Relaxed structures: Sc3GaO

In Sc3GaO, a fraction x of the Sc atoms was replaced by Bi. Every composition used one cell of 10 atoms with 6 of these sites, and the atoms and the lattice relaxed.

Sc3GaO (Pm-3m), relaxed in rMS-RPBEl (VASP):
{"group": "Pm-3m", "cell": {"a": 4.384}, "sites": [["Ga", "1a", 0, 0, 0], ["O", "1b", 0.5, 0.5, 0.5], ["Sc", "3c", 0, 0.5, 0.5]]}

Sc2BiGaO (P4/mmm), relaxed in r2SCAN (our DFT code):
{"group": "P4/mmm", "cell": {"a": 4.275, "c": 5.346}, "sites": [["Bi", "1c", 0.5, 0.5, 0], ["Ga", "1a", 0, 0, 0], ["O", "1d", 0.5, 0.5, 0.5], ["Sc", "2e", 0, 0.5, 0.5]]}

Sc2BiGaO (P4/mmm), relaxed in PBEsol (our DFT code):
{"group": "P4/mmm", "cell": {"a": 4.262, "c": 5.227}, "sites": [["Bi", "1c", 0.5, 0.5, 0], ["Ga", "1a", 0, 0, 0], ["O", "1d", 0.5, 0.5, 0.5], ["Sc", "2e", 0, 0.5, 0.5]]}

Sc2BiGaO (P4/mmm), relaxed in rMS-RPBEl (VASP):
{"group": "P4/mmm", "cell": {"a": 4.326, "c": 5.351}, "sites": [["Bi", "1c", 0.5, 0.5, 0], ["Ga", "1a", 0, 0, 0], ["O", "1d", 0.5, 0.5, 0.5], ["Sc", "2e", 0, 0.5, 0.5]]}

Sc2BiGaO (P4/mmm), relaxed in HSE06 (our DFT code):
{"group": "P4/mmm", "cell": {"a": 4.265, "c": 5.38}, "sites": [["Bi", "1c", 0.5, 0.5, 0], ["Ga", "1a", 0, 0, 0], ["O", "1d", 0.5, 0.5, 0.5], ["Sc", "2e", 0, 0.5, 0.5]]}

Sc2BiGaO (P4/mmm), relaxed in LDA (CP2K):
{"group": "P4/mmm", "cell": {"a": 4.212, "c": 5.215}, "sites": [["Bi", "1c", 0.5, 0.5, 0], ["Ga", "1a", 0, 0, 0], ["O", "1d", 0.5, 0.5, 0.5], ["Sc", "2e", 0, 0.5, 0.5]]}

ScBi5Ga2O2 (I4/mmm), unstable to distortion according to a learned potential, relaxed in PBEsol (our DFT code):
{"group": "I4/mmm", "cell": {"a": 6.814, "c": 10.078}, "sites": [["Bi", "2a", 0, 0, 0], ["Bi", "8f", 0.25, 0.25, 0.25], ["Ga", "4c", 0, 0.5, 0], ["O", "4e", 0, 0, 0.3067], ["Sc", "2b", 0, 0, 0.5]]}

ScBi5Ga2O2 (I4/mmm), unstable to distortion according to a learned potential, relaxed in HSE06 (our DFT code):
{"group": "I4/mmm", "cell": {"a": 6.839, "c": 10.217}, "sites": [["Bi", "2a", 0, 0, 0], ["Bi", "8f", 0.25, 0.25, 0.25], ["Ga", "4c", 0, 0.5, 0], ["O", "4e", 0, 0, 0.3102], ["Sc", "2b", 0, 0, 0.5]]}

Bi3GaO (Pm-3m), relaxed in PBEsol (our DFT code):
{"group": "Pm-3m", "cell": {"a": 4.918}, "sites": [["Bi", "3c", 0, 0.5, 0.5], ["Ga", "1a", 0, 0, 0], ["O", "1b", 0.5, 0.5, 0.5]]}

Bi3GaO (Pm-3m), relaxed in rMS-RPBEl (VASP):
{"group": "Pm-3m", "cell": {"a": 4.962}, "sites": [["Bi", "3c", 0, 0.5, 0.5], ["Ga", "1a", 0, 0, 0], ["O", "1b", 0.5, 0.5, 0.5]]}

Bi3GaO (Pm-3m), relaxed in HSE06 (our DFT code):
{"group": "Pm-3m", "cell": {"a": 4.938}, "sites": [["Bi", "3c", 0, 0.5, 0.5], ["Ga", "1a", 0, 0, 0], ["O", "1b", 0.5, 0.5, 0.5]]}
